Relaxed surfaces of Er6Cu2Al (Immm)

Miller indices refer to the conventional cell with roughly a = 9.3 Å, b = 9.6 Å, c = 10.1 Å. A slab's termination, or an adsorbate's site, needn't be the most stable one. Unless it was free, the lattice is the bulk crystal's, which may come from another functional.

A (011) slab (8 Al, 16 Cu and 48 Er atoms), relaxed in r2SCAN:
72
Lattice="8.3256 0 0 -1.8374 15.3351 0 0 0 29.1506" pbc="T T F"
Al 0.208 0.135 8.101
Er 2.73 1.832 8.121
Er 6.07 9.526 8.207
Er -0.326 3.053 8.919
Er 5.972 6.1 8.947
Er 0.844 13.845 8.939
Cu 4.95 3.287 9.006
Er 2.874 10.794 8.957
Cu -0.123 10.935 9.028
Er 5.966 12.699 9.744
Er 5.692 0.576 9.765
Er 2.731 4.916 9.846
Er 0.512 8.228 9.82
Cu 3.068 13.081 10.348
Cu -0.169 5.395 10.351
Er 0.698 0.461 10.905
Er 3.965 8.147 10.884
Al 3.259 2.118 11.041
Al 6.492 9.851 11.093
Er 5.753 3.808 11.462
Er 0.67 11.476 11.456
Cu 1.401 6.443 11.883
Cu 4.617 14.095 11.925
Er 0.785 3.606 12.377
Er 6.87 6.992 12.368
Er 4.036 11.287 12.375
Er 1.804 14.645 12.389
Er 6.662 1.094 13.344
Er -1.469 13.378 13.344
Er 3.595 5.735 13.355
Er 1.606 8.747 13.354
Cu 4.534 8.522 13.524
Cu 1.242 0.824 13.609
Er 3.54 2.359 14.082
Er 6.821 10.026 14.107
Al 6.192 4.111 14.574
Al 1.14 11.784 14.576
Er 0.511 5.868 15.043
Er 3.792 13.535 15.069
Cu 6.09 15.07 15.541
Cu 2.798 7.373 15.626
Er 0.475 2.516 15.806
Er 5.726 7.147 15.796
Er 3.737 10.16 15.796
Er 0.67 14.8 15.807
Er 5.528 1.25 16.761
Er 3.296 4.608 16.776
Er 0.463 8.903 16.783
Er 6.548 12.288 16.774
Cu 2.715 1.799 17.226
Cu 5.931 9.451 17.268
Er 6.663 4.418 17.694
Er 1.579 12.087 17.688
Al 0.84 6.043 18.058
Al 4.073 13.776 18.109
Er 0.146 0.098 18.246
Er 3.367 7.748 18.266
Cu 4.264 2.813 18.803
Cu -0.825 10.5 18.8
Er 6.82 7.667 19.331
Er 4.601 10.979 19.304
Er 1.366 3.195 19.406
Er 1.64 15.318 19.386
Cu 7.455 4.96 20.122
Cu 2.382 12.607 20.145
Er 6.489 2.05 20.211
Er 4.458 5.1 20.193
Er 1.36 9.794 20.203
Er -0.668 12.841 20.231
Er 1.263 6.368 20.943
Al 0.636 0.424 21.05
Er 4.602 14.062 21.03

A (011) slab (4 Al, 8 Cu and 24 Er atoms), relaxed in r2SCAN with the first 14 atoms held:
36
Lattice="8.3256 0 0 -3.2441 7.6675 0 0 0 28.6795" pbc="T T F"
Cu -1.389 6.438 11.942
Er -0.767 3.608 12.37
Er 1.459 6.968 12.37
Cu 6.98 0.892 13.426
Er 1.61 1.074 13.365
Er 4.719 5.766 13.365
Er 4.753 2.368 14.104
Al 2.119 4.113 14.575
Er -0.515 5.859 15.046
Cu -2.742 7.335 15.725
Er -0.482 2.461 15.785
Er 2.627 7.152 15.785
Er 2.778 1.259 16.781
Er 5.005 4.618 16.781
Al 8.143 0.121 8.062
Er 5.597 1.808 8.124
Er 0.362 3.049 8.899
Er 2.414 6.146 8.899
Cu 3.399 3.265 9.02
Er 2.666 0.561 9.787
Er 5.604 4.994 9.787
Cu 0.193 5.39 10.36
Er 7.643 0.452 10.831
Al 5.102 2.137 11.062
Er 2.59 3.801 11.457
Cu 5.644 1.777 17.281
Er 1.625 4.441 17.694
Al -0.876 6.098 18.045
Er 8.178 0.098 18.302
Cu 4.069 2.821 18.816
Er -1.381 3.304 19.333
Er 1.5 7.652 19.333
Er 1.893 2.118 20.203
Cu 0.876 4.937 20.167
Er 3.869 5.099 20.203
Er -1.274 6.362 20.952

A (101) slab (8 Al, 16 Cu and 48 Er atoms), relaxed in r2SCAN:
72
Lattice="8.3256 0 0 2.8222 15.7154 0 0 0 28.8149" pbc="T T F"
Al 8.356 5.958 8.056
Cu 4.662 2.582 8.495
Cu 10.167 10.547 8.513
Er 7.857 12.162 8.592
Er 2.368 4.206 8.751
Er 7.493 2.84 9.214
Er 2.553 7.755 9.226
Er 2.155 0.731 9.331
Er 5.602 5.643 9.319
Er 4.647 10.612 9.307
Er 8.324 15.647 9.288
Er 7.601 8.644 9.352
Er 2.718 13.485 9.374
Er 8.605 5.731 10.938
Cu 6.979 10.873 10.949
Al 7.992 0.343 10.982
Cu 1.362 2.719 10.975
Cu 3.42 5.722 10.969
Al 5.079 8.11 10.967
Cu 8.789 13.342 10.961
Er 5.823 13.57 10.961
Er 4.421 2.801 11.085
Er 9.932 10.639 11.112
Er 8.24 15.542 12.649
Er 7.497 2.826 12.676
Er 2.618 7.733 12.711
Er 4.747 10.667 12.681
Er 2.038 0.721 12.923
Er 5.554 5.736 12.91
Er 7.533 8.592 12.907
Er 2.787 13.587 12.916
Er 2.298 4.278 13.39
Er 7.844 12.149 13.477
Cu 8.398 5.852 13.637
Cu 5.646 13.722 13.627
Al 4.868 2.441 14.384
Al 2.121 10.319 14.431
Cu 6.917 6.908 15.178
Cu 4.166 14.753 15.188
Er 7.471 0.61 15.338
Er 4.692 8.481 15.425
Er 7.782 4.168 15.908
Er 1.435 7.023 15.905
Er 4.951 12.039 15.891
Er 7.025 14.888 15.899
Er 2.242 2.093 16.134
Er 4.372 5.027 16.104
Er 7.818 9.934 16.139
Er 9.897 12.933 16.166
Er 5.382 2.121 17.703
Er 2.569 9.959 17.73
Al 1.911 4.649 17.848
Cu 3.569 7.037 17.846
Cu 5.628 10.041 17.84
Al 7.322 12.417 17.833
Cu 8.336 1.887 17.866
Er 6.71 7.028 17.877
Er 3.988 14.905 17.854
Cu 9.348 15.133 17.854
Er 7.093 14.99 19.441
Er 2.342 2.147 19.508
Er 7.714 4.116 19.463
Er 1.387 7.117 19.496
Er 4.834 12.028 19.484
Er 9.813 12.828 19.527
Er 4.436 5.004 19.588
Er 7.822 9.919 19.6
Er 4.621 8.554 20.064
Er 7.458 0.598 20.223
Cu 5.148 2.212 20.302
Cu 2.327 10.178 20.319
Al 6.959 6.801 20.759

A (100) slab (6 Al, 12 Cu and 36 Er atoms), relaxed in r2SCAN with the first 18 atoms held:
54
Lattice="9.6339 0 0 0 9.9919 0 0 0 27.2927" pbc="T T F"
Er 4.817 3.253 12.239
Er 4.817 6.739 12.239
Er 3.064 0 12.469
Er 6.57 0 12.469
Er 1.753 4.996 13.038
Er 7.881 4.996 13.038
Er 0 1.743 13.268
Er 0 8.249 13.268
Cu 1.597 0 15.053
Al 4.817 0 15.053
Cu 8.037 0 15.053
Er 2.963 2.394 15.053
Er 6.671 2.394 15.053
Cu 0 3.794 15.053
Al 4.817 4.996 15.053
Cu 0 6.198 15.053
Er 2.963 7.598 15.053
Er 6.671 7.598 15.053
Er 0 1.77 7.78
Er 0 8.222 7.78
Er 1.737 4.996 8.065
Er 7.897 4.996 8.065
Er 2.956 0 8.609
Er 6.677 0 8.609
Er 4.817 3.237 8.633
Er 4.817 6.755 8.633
Al 0 0 10.409
Cu 4.817 1.219 10.4
Cu 3.313 4.996 10.395
Cu 6.321 4.996 10.395
Cu 4.817 8.773 10.4
Er 1.855 2.62 10.492
Er 7.779 2.62 10.492
Al 0 4.996 10.517
Er 1.855 7.372 10.492
Er 7.779 7.372 10.492
Er 0 1.777 16.878
Er 0 8.215 16.878
Er 1.791 4.996 17.108
Er 7.843 4.996 17.108
Er 3.062 0 17.646
Er 6.572 0 17.646
Er 4.817 3.189 17.801
Er 4.817 6.803 17.801
Al 0 0 19.388
Cu 3.507 4.996 19.502
Cu 6.126 4.996 19.502
Cu 4.817 1.212 19.631
Cu 4.817 8.78 19.631
Er 1.936 2.537 19.71
Er 7.697 2.537 19.71
Al 0 4.996 19.666
Er 1.936 7.455 19.71
Er 7.697 7.455 19.71

A (001) slab (6 Al, 12 Cu and 36 Er atoms), relaxed in r2SCAN with the first 21 atoms held:
54
Lattice="9.1985 0 0 0 9.6339 0 0 0 29.7265" pbc="T T F"
Cu 0 0 12.095
Er 2.814 4.817 12.636
Er 6.384 4.817 12.636
Er 4.599 1.854 13.287
Er 4.599 7.78 13.287
Er 0 2.963 13.495
Er 0 6.671 13.495
Er 1.785 0 14.146
Er 7.413 0 14.146
Cu 4.599 4.817 14.687
Al 4.599 0 15.889
Cu 0 1.597 15.889
Er 2.584 3.064 15.889
Er 6.614 3.064 15.889
Al 0 4.817 15.889
Er 2.584 6.57 15.889
Er 6.614 6.57 15.889
Cu 0 8.037 15.889
Cu 4.599 4.817 17.091
Er 1.785 0 17.632
Er 7.413 0 17.632
Er 1.803 0 7.797
Er 7.395 0 7.797
Er 0 2.945 8.317
Er 0 6.689 8.317
Er 4.599 1.838 8.556
Er 4.599 7.796 8.556
Er 2.793 4.817 9.229
Er 6.405 4.817 9.229
Cu 0 0 9.688
Al 4.599 0 10.896
Er 2.024 1.753 10.885
Er 7.175 1.753 10.885
Cu 4.599 3.269 10.852
Al 0 4.817 10.865
Cu 4.599 6.365 10.852
Er 2.024 7.88 10.885
Er 7.175 7.88 10.885
Er 0 3.001 18.286
Er 0 6.633 18.286
Er 4.599 1.853 18.442
Er 4.599 7.781 18.442
Er 2.876 4.817 19.266
Er 6.323 4.817 19.266
Cu 0 0 19.729
Al 0 4.817 20.646
Er 1.942 1.768 20.82
Er 7.257 1.768 20.82
Er 1.942 7.866 20.82
Er 7.257 7.866 20.82
Al 4.599 0 20.892
Cu 4.599 2.804 20.853
Cu 4.599 6.83 20.853
Cu 0 0 22.107

A (010) slab (6 Al, 12 Cu and 36 Er atoms), relaxed in r2SCAN:
54
Lattice="9.1985 0 0 0 9.9919 0 0 0 28.6224" pbc="T T F"
Er 0 2.397 7.777
Er 0 7.595 7.777
Er 2.562 0 7.994
Er 6.636 0 7.994
Cu 4.599 4.996 8.17
Er 2.762 3.235 9.439
Er 6.437 3.235 9.439
Er 2.762 6.757 9.439
Er 6.437 6.757 9.439
Al 0 0 9.537
Cu 4.599 1.202 9.651
Al 0 4.996 9.664
Cu 4.599 8.79 9.651
Cu 4.599 4.996 10.858
Er 2.57 0 11.326
Er 6.629 0 11.326
Er 0 2.372 11.397
Er 0 7.62 11.397
Er 4.599 2.671 12.375
Er 4.599 7.321 12.375
Er 1.997 4.996 12.523
Er 7.201 4.996 12.523
Cu 0 0 12.905
Al 4.599 0 14.311
Er 1.846 1.777 14.311
Er 7.353 1.777 14.311
Cu 0 3.79 14.311
Al 4.599 4.996 14.311
Cu 0 6.202 14.311
Er 1.846 8.215 14.311
Er 7.353 8.215 14.311
Cu 0 0 15.718
Er 1.997 4.996 16.1
Er 7.201 4.996 16.1
Er 4.599 2.671 16.247
Er 4.599 7.321 16.247
Er 0 2.372 17.225
Er 0 7.62 17.225
Er 2.57 0 17.297
Er 6.629 0 17.297
Cu 4.599 4.996 17.764
Cu 4.599 1.202 18.971
Al 0 4.996 18.958
Cu 4.599 8.79 18.971
Al 0 0 19.085
Er 2.762 3.235 19.183
Er 6.437 3.235 19.183
Er 2.762 6.757 19.183
Er 6.437 6.757 19.183
Cu 4.599 4.996 20.452
Er 2.562 0 20.629
Er 6.636 0 20.629
Er 0 2.397 20.846
Er 0 7.595 20.846

A (111) slab (8 Al, 16 Cu and 48 Er atoms), relaxed in r2SCAN:
72
Lattice="13.3201 0 0 6.3523 12.0041 0 0 0 25.4224" pbc="T T F"
Er 5.339 4.766 7.924
Cu 6.874 7.07 8.031
Cu 12.309 8.853 8.014
Er 13.208 2.642 8.153
Er 11.217 11.47 8.25
Er 17.925 11.461 8.358
Al 10.145 2.186 8.511
Er 9.366 8.45 8.481
Er 14.595 10.547 8.466
Er 12.041 6.125 8.695
Al 3.491 2.277 8.768
Er 8.772 4.974 8.807
Er 17.34 8.022 8.787
Er 15.441 5.171 9.004
Cu 6.646 9.259 9.077
Er 7.061 1.992 9.211
Cu 14.363 7.734 9.351
Er 7.952 11.752 9.372
Cu 12.485 1.064 10.303
Cu 13.273 11.5 10.553
Er 12.084 9.047 10.689
Er 6.549 6.839 10.76
Er 11.451 3.614 10.916
Er 9.61 0.594 11.118
Er 4.84 3.771 11.107
Er 1.516 2.664 11.223
Al 10.137 6.46 11.316
Al 3.486 6.436 11.356
Er 5.483 10.266 11.373
Er 4.304 0.345 11.522
Er 15.501 9.159 11.475
Er 8.82 9.324 11.746
Er 13.722 6.107 11.912
Cu 6.974 1.466 11.977
Er 8.208 3.901 12.132
Cu 7.832 11.826 12.256
Cu 5.796 5.279 13.167
Er 12.388 1.2 13.29
Cu 13.622 3.635 13.445
Er 13.225 10.998 13.511
Er 4.807 7.781 13.676
Er 2.971 4.756 13.9
Er 11.447 7.947 13.947
Er 8.145 6.839 14.049
Al 16.811 10.645 14.106
Al 10.142 10.669 14.067
Er 5.76 2.437 14.199
Er 2.436 1.33 14.315
Er 10.986 4.507 14.304
Er 9.145 1.487 14.507
Er 14.863 8.058 14.733
Er 7.079 10.266 14.662
Cu 13.675 5.605 14.869
Cu 8.111 4.037 15.12
Er 5.676 5.353 16.05
Cu 12.585 9.371 16.071
Er 13.535 3.109 16.211
Cu 6.982 7.847 16.346
Er 11.507 11.935 16.418
Er 11.824 0.127 16.615
Er 9.608 9.083 16.636
Al 3.784 2.824 16.654
Er 14.907 10.98 16.727
Al 10.451 2.915 16.912
Er 17.582 8.656 16.942
Er 12.353 6.558 16.957
Er 9.023 5.644 17.064
Er 15.73 5.635 17.172
Er 7.387 2.459 17.269
Cu 14.639 8.252 17.408
Cu 6.754 10.035 17.391
Er 1.937 0.335 17.499

A (121) slab (6 Al, 12 Cu and 36 Er atoms), relaxed in r2SCAN with the first 18 atoms held:
54
Lattice="8.3256 0 0 -0.9144 13.5504 0 0 0 26.3225" pbc="T T F"
Cu 3.254 7.026 11.564
Er 5.48 5.411 11.737
Er 0.298 6.9 11.71
Er 5.53 8.933 11.657
Cu 0.053 9.607 11.754
Al -0.211 3.67 12.226
Er 7.606 0.44 12.742
Er 2.423 1.929 12.714
Cu 6.936 11.282 12.698
Er 1.459 11.956 12.794
Cu 4.65 0.314 12.887
Er 2.607 8.747 13.617
Er 2.675 5.232 13.862
Er 5.514 2.869 14.111
Al 5.117 7.151 14.188
Er 4.719 11.433 14.265
Er 7.559 9.07 14.514
Er 7.626 5.555 14.758
Er 5.545 13.31 7.824
Er 3.317 1.867 7.859
Er 2.355 11.833 7.937
Cu 1.135 0.017 7.96
Cu 6.262 2.546 8.08
Al 5.011 10.271 8.65
Er 4.401 7.12 8.795
Er 7.629 8.624 8.796
Cu 4.826 4.31 8.924
Er 7.533 5.076 8.891
Cu 1.52 6.906 9.226
Er 0.23 1.808 9.726
Er -0.559 11.812 9.973
Al 2.78 0.163 10.268
Er 2.426 4.473 10.322
Er 2.318 9.473 10.265
Er 5.235 2.089 10.598
Er 4.413 12.179 10.863
Cu 6.434 0.418 15.392
Er 0.452 2.386 15.574
Er -0.492 12.356 15.648
Er 3.524 0.316 15.667
Cu 3.315 3.042 15.732
Al 2.059 10.623 16.07
Cu 1.741 4.708 16.582
Er 1.56 7.421 16.581
Er 4.747 8.915 16.631
Er 4.695 5.296 16.71
Cu 6.995 7.316 16.812
Er 5.91 2.11 17.466
Er 5.166 12.252 17.615
Er -0.59 9.777 17.974
Er 7.856 4.906 18.098
Al 0.17 0.597 18.169
Er 2.513 2.51 18.288
Er 1.632 12.434 18.528

A (110) slab (8 Al, 16 Cu and 48 Er atoms), relaxed in r2SCAN:
72
Lattice="9.9919 0 0 0 13.3201 0 0 0 28.5858" pbc="T T F"
Al 4.996 3.962 8.119
Al 0 2.549 8.174
Er 0 12.955 8.444
Er 4.996 6.983 8.505
Er 2.081 4.914 8.902
Er 7.911 4.914 8.902
Er 3.056 11.525 9.104
Er 6.936 11.525 9.104
Er 3.139 1.689 9.389
Er 6.853 1.689 9.389
Er 1.75 8.398 9.717
Er 8.242 8.398 9.717
Cu 0 6.227 10.154
Cu 4.996 12.949 10.198
Cu 1.244 0.331 10.882
Cu 8.748 0.331 10.882
Cu 3.724 7.056 10.944
Cu 6.268 7.056 10.944
Er 0 2.976 10.979
Er 4.996 4.355 11.016
Er 4.996 9.557 11.016
Er 0 11.001 11.28
Cu 4.996 1.427 11.889
Cu 0 8.15 12.024
Er 1.765 5.758 12.289
Er 8.227 5.758 12.289
Er 3.202 12.395 12.326
Er 6.79 12.395 12.326
Er 2.692 2.409 12.93
Er 7.299 2.409 12.93
Er 2.346 9.126 13.063
Er 7.646 9.126 13.063
Er 4.996 6.853 13.547
Er 0 0.223 13.598
Al 0 3.758 14.248
Al 4.996 3.805 14.197
Al 4.996 10.485 14.338
Al 0 10.438 14.389
Er 4.996 0.7 14.988
Er 0 7.39 15.039
Er 2.65 5.117 15.523
Er 7.342 5.117 15.523
Er 2.303 11.834 15.655
Er 7.688 11.834 15.655
Er 1.794 1.848 16.26
Er 8.198 1.848 16.26
Er 3.231 8.486 16.297
Er 6.761 8.486 16.297
Cu 4.996 6.093 16.562
Cu 0 12.816 16.697
Er 4.996 3.242 17.306
Er 0 4.686 17.569
Cu 1.272 7.187 17.642
Cu 8.72 7.187 17.642
Er 0 9.889 17.57
Er 4.996 11.267 17.606
Cu 3.752 0.592 17.704
Cu 6.24 0.592 17.704
Cu 0 1.294 18.388
Cu 4.996 8.017 18.432
Er 3.246 5.845 18.869
Er 6.746 5.845 18.869
Er 1.857 12.554 19.197
Er 8.135 12.554 19.197
Er 1.94 2.719 19.482
Er 8.052 2.719 19.482
Er 2.915 9.33 19.683
Er 7.077 9.33 19.683
Er 4.996 1.289 20.142
Er 0 7.26 20.081
Al 4.996 11.694 20.412
Al 0 10.282 20.467

A (013) slab (8 Al, 16 Cu and 48 Er atoms), relaxed in r2SCAN with the first 27 atoms held:
72
Lattice="9.1985 0 0 -4.5993 15.2901 0 0 0 27.516" pbc="T T F"
Er -2.584 8.736 11.872
Er 2.584 8.736 11.872
Er 0 2.258 12.165
Er 2.814 0.225 12.371
Er 6.384 0.225 12.371
Al 0 10.393 12.445
Er 1.785 5.271 12.518
Er 7.413 5.271 12.518
Er 4.599 3.238 12.724
Er -2.584 12.05 13.017
Er 2.584 12.05 13.017
Cu 0 13.436 13.497
Cu 4.599 10 13.58
Er 4.599 6.743 13.936
Al 4.599 14.945 14.018
Er 0 7.858 14.101
Cu 4.599 1.165 14.54
Cu 0 4.601 14.457
Er 2.015 2.551 15.02
Er 7.183 2.551 15.02
Er 0 11.363 15.313
Er 2.814 9.33 15.519
Er 6.384 9.33 15.519
Al 4.599 4.208 15.592
Er -1.785 14.376 15.666
Er 1.785 14.376 15.666
Er 4.599 12.343 15.872
Er 0 3.655 7.746
Er 4.599 4.824 7.989
Al 0 12.316 8.06
Cu 4.599 1.981 8.196
Cu 4.599 13.829 8.443
Er -1.905 14.915 8.748
Er 1.905 14.915 8.748
Er 4.599 8.356 9.134
Al 0 1.142 9.23
Er -1.774 6.374 9.28
Er 1.774 6.374 9.28
Er -2.777 11.564 9.36
Er 2.777 11.564 9.36
Er 0 9.519 9.564
Er 2.557 2.895 9.927
Er 6.642 2.895 9.927
Cu 0 4.428 10.312
Cu 4.599 0.948 10.39
Er 0 12.945 10.801
Al 4.599 5.841 10.887
Er 4.599 14.031 11.02
Cu 4.599 10.711 11.213
Cu 0 7.339 11.321
Er 2.026 5.849 16.171
Er 7.173 5.849 16.171
Cu 4.599 7.169 16.688
Cu 0 3.881 16.791
Er 0 0.478 17.052
Er 4.599 1.677 17.205
Al 0 8.743 17.214
Cu 0 13.646 17.646
Cu 4.599 10.442 17.941
Er -1.986 11.633 18.102
Er 1.986 11.633 18.102
Er 4.599 5.149 18.439
Er 1.729 2.999 18.633
Er 7.469 2.999 18.633
Er 2.868 8.243 18.648
Er 6.33 8.243 18.648
Al 4.599 13.179 18.802
Er 0 6.061 18.858
Er -1.995 14.856 19.186
Er 1.995 14.856 19.186
Cu 0 0.695 19.646
Cu 0 12.829 19.894

A (031) slab (8 Al, 16 Cu and 48 Er atoms), relaxed in r2SCAN with the first 29 atoms held:
72
Lattice="9.1985 0 0 -4.5993 15.7429 0 0 0 27.5008" pbc="T T F"
Er 0 4.32 11.73
Er -1.785 14.12 11.693
Er 1.785 14.12 11.693
Er -2.015 7.168 12.085
Er 2.015 7.168 12.085
Al 4.599 12.46 12.226
Er 2.584 2.01 12.366
Er 6.614 2.01 12.366
Er 4.599 4.858 12.722
Er -1.785 10.801 12.759
Er 1.785 10.801 12.759
Er 4.599 15.505 13.195
Cu 0 8.848 13.387
Cu 0 12.949 13.746
Cu 0 2.459 13.763
Al 4.599 7.704 13.755
Cu 0 6.56 14.122
Er 0 15.646 14.314
Er 1.785 4.607 14.75
Er 7.413 4.607 14.75
Er 4.599 10.551 14.787
Er -2.584 13.398 15.143
Er 2.584 13.398 15.143
Al 4.599 2.948 15.283
Er -2.015 8.241 15.424
Er 2.015 8.241 15.424
Er 1.785 1.288 15.817
Er 7.413 1.288 15.817
Er 0 11.088 15.779
Al 0 10.635 7.835
Cu 4.599 6.092 8.071
Er 0 3.272 8.325
Cu 4.599 9.881 8.457
Er 2.551 7.978 8.566
Er 6.648 7.978 8.566
Er 0 13.731 8.734
Er 2.569 1.039 9.15
Er 6.629 1.039 9.15
Al 0 6.229 9.402
Er -2.481 11.459 9.383
Er 2.481 11.459 9.383
Er 2.771 4.595 9.67
Er 6.428 4.595 9.67
Er 4.599 14.378 9.696
Er 0 9.194 10.292
Cu 4.599 2.723 10.529
Cu 4.599 6.729 10.496
Al 0 1.448 10.702
Cu 0 11.991 10.789
Cu 4.599 0.326 10.87
Er 4.599 9.369 11.214
Er 4.599 6.078 16.245
Cu 0 3.382 16.681
Cu 4.599 15.094 16.672
Al 0 13.924 16.803
Cu 4.599 8.715 16.949
Cu 4.599 12.698 16.968
Er 0 6.103 17.265
Er 4.599 0.976 17.829
Er -2.759 10.845 17.786
Er 2.759 10.845 17.786
Er 2.67 3.901 18.011
Er 6.529 3.901 18.011
Al 0 9.116 18.083
Er -2.562 14.341 18.373
Er 2.562 14.341 18.373
Er 0 1.542 18.645
Er 2.745 7.582 18.911
Er 6.453 7.582 18.911
Cu 4.599 5.556 19.056
Er 0 12.087 19.193
Cu 4.599 9.588 19.51

A (112) slab (6 Al, 12 Cu and 36 Er atoms), relaxed in r2SCAN:
54
Lattice="8.3256 0 0 0.4924 13.311 0 0 0 26.9686" pbc="T T F"
Er 5.999 10.8 7.834
Er 3.638 8.227 8.236
Cu 6.669 8.127 8.289
Er 2.679 11.46 8.331
Er 2.41 4.758 8.446
Cu 4.595 0.079 8.485
Er 7.931 13.249 9.2
Al 8.522 10.121 9.319
Er 2.343 1.465 9.524
Er 5.653 5.606 9.558
Al 8.263 3.498 9.668
Er 0.46 7.113 9.928
Cu 3.277 6.713 10.366
Er 5.488 2.351 10.735
Er 5.942 8.954 10.681
Cu 1.846 12.387 10.728
Er 4.898 12.271 10.876
Er 2.53 9.509 11.322
Er 2.667 4.181 11.671
Er 7.989 11.458 12.142
Cu 3.344 1.386 12.2
Er 0.24 1.499 12.163
Er 7.633 4.888 12.316
Cu 1.841 6.896 12.368
Er 4.673 6.675 12.991
Er 7.992 8.214 13.389
Al 5.117 3.605 13.484
Al 5.363 10.261 13.484
Er 2.734 12.307 13.579
Er 5.561 0.535 13.978
Cu 0.066 0.314 14.601
Er 2.6 2.322 14.653
Er 1.668 5.711 14.806
Cu 6.889 5.824 14.769
Er 2.737 9.063 14.827
Er 7.567 3.029 15.297
Er 8.195 11.012 15.647
Er 5.828 8.25 16.093
Er 4.745 4.859 16.233
Cu 0.554 8.134 16.241
Er 4.784 11.567 16.287
Cu 6.956 0.497 16.602
Er 1.447 0.097 17.041
Al 1.971 3.712 17.3
Er 4.58 1.604 17.41
Er 7.891 5.745 17.445
Al 2.204 10.4 17.65
Er 2.795 7.272 17.769
Er 7.823 2.453 18.522
Cu 5.639 7.131 18.483
Er 8.047 9.061 18.637
Er 7.088 12.295 18.732
Cu 4.057 12.394 18.679
Er 4.727 9.721 19.135

A (103) slab (8 Al, 16 Cu and 48 Er atoms), relaxed in r2SCAN with the first 28 atoms held:
72
Lattice="9.6339 0 0 4.8169 14.6744 0 0 0 27.8058" pbc="T T F"
Al 4.817 12.051 11.651
Cu 8.037 12.051 11.651
Cu 11.231 12.051 11.651
Cu 4.817 7.317 12.087
Er 2.963 2.587 12.532
Er 6.671 2.587 12.532
Er 9.634 4.487 12.536
Er 6.57 9.621 12.531
Er 12.698 9.621 12.531
Er 9.634 14.323 12.683
Al 9.634 7.726 13.217
Er 9.634 1.13 13.752
Er 3.064 5.832 13.903
Er 6.57 5.832 13.903
Er 9.634 10.966 13.898
Er 6.671 12.866 13.902
Er 12.597 12.866 13.902
Cu 4.817 8.135 14.347
Cu 1.597 3.402 14.783
Al 4.817 3.402 14.783
Cu 8.037 3.402 14.783
Cu 9.634 13.343 15.219
Er 3.064 0.972 15.663
Er 6.57 0.972 15.663
Er 7.78 8.612 15.664
Er 11.488 8.612 15.664
Er 4.817 10.512 15.668
Er 9.634 5.674 15.814
Er 7.951 8.371 7.813
Er 11.317 8.371 7.813
Cu 9.634 10.654 8.125
Al 9.634 5.872 8.534
Cu 2.877 5.961 8.581
Cu 6.757 5.961 8.581
Cu 9.634 1.141 8.925
Er 6.654 11.171 9.427
Er 12.614 11.171 9.427
Er 1.788 3.46 9.454
Er 7.846 3.46 9.454
Er 4.817 8.141 9.512
Er 9.634 13.183 9.531
Al 4.817 1.702 10.248
Er 9.634 9.774 10.58
Er 4.817 4.914 10.658
Er 7.787 6.825 10.823
Er 11.481 6.825 10.823
Er 6.578 14.506 10.825
Er 12.69 14.506 10.825
Cu 9.634 2.087 11.135
Al 4.817 13.735 16.385
Er 4.817 7.104 16.831
Er 9.634 2.278 16.948
Er 7.9 11.888 17.033
Er 11.368 11.888 17.033
Er 2.954 4.166 17.084
Er 6.68 4.166 17.084
Cu 9.634 14.237 17.497
Al 9.634 9.395 17.916
Cu 3.12 9.431 17.99
Cu 6.514 9.431 17.99
Cu 9.634 4.739 18.301
Er 7.831 6.979 18.694
Er 11.437 6.979 18.694
Er 4.817 1.938 18.762
Er 6.684 14.617 18.777
Er 12.584 14.617 18.777
Er 4.817 11.654 18.864
Al 4.817 5.282 19.213
Er 4.817 8.29 19.898
Er 9.634 13.23 19.918
Er 7.855 10.388 20.085
Er 11.413 10.388 20.085

A (211) slab (6 Al, 12 Cu and 36 Er atoms), relaxed in r2SCAN with the first 18 atoms held:
54
Lattice="8.3256 0 0 0.422 13.8734 0 0 0 26.2582" pbc="T T F"
Cu 0.475 4.196 11.473
Er 5.141 1.099 11.694
Er 8.654 13.29 11.753
Al 8.29 10.289 11.934
Er 7.927 7.288 12.115
Er 2.692 5.606 12.174
Cu 7.358 2.509 12.395
Er 1.881 2.07 12.916
Er 3.471 12.525 13.032
Cu 6.427 12.582 13.215
Er 2.407 8.997 13.39
Er 5.781 9.929 13.59
Al 5.292 6.782 13.851
Er 4.804 3.635 14.111
Er 8.178 4.567 14.311
Cu 4.158 0.982 14.486
Er 7.114 1.039 14.669
Er 0.378 11.494 14.785
Er 2.373 8.209 7.851
Cu 6.097 11.403 7.876
Er 5.457 6.369 8.06
Al 5.999 3.32 8.259
Er 5.108 0.391 8.369
Er 8.619 12.487 8.418
Cu 4.812 9.439 8.53
Er 0.37 5.622 9.152
Er 7.678 9.105 9.153
Cu 3.192 6.097 9.478
Er 3.205 3.259 9.602
Er 8.169 1.974 9.759
Al 2.491 0.064 10.119
Er 2.483 10.679 10.222
Er 5.846 11.582 10.532
Cu 1.75 7.994 10.57
Er 4.711 8.082 10.857
Er 5.956 4.639 11.035
Cu 3.238 11.051 15.316
Er 7.89 7.937 15.496
Er 2.652 6.254 15.56
Al 2.297 3.258 15.736
Er 1.91 0.296 15.886
Er 5.448 12.449 15.988
Cu 1.752 9.382 16.314
Er 4.601 8.855 16.657
Er 5.835 5.402 16.869
Er 4.743 1.914 17.118
Cu 0.476 5.445 17.125
Er 8.204 2.737 17.434
Al 8.079 13.457 17.379
Er 7.481 10.454 17.889
Er 2.393 11.559 17.905
Cu 6.997 7.696 18.059
Er 2.797 4.511 18.36
Er 1.497 7.841 18.388
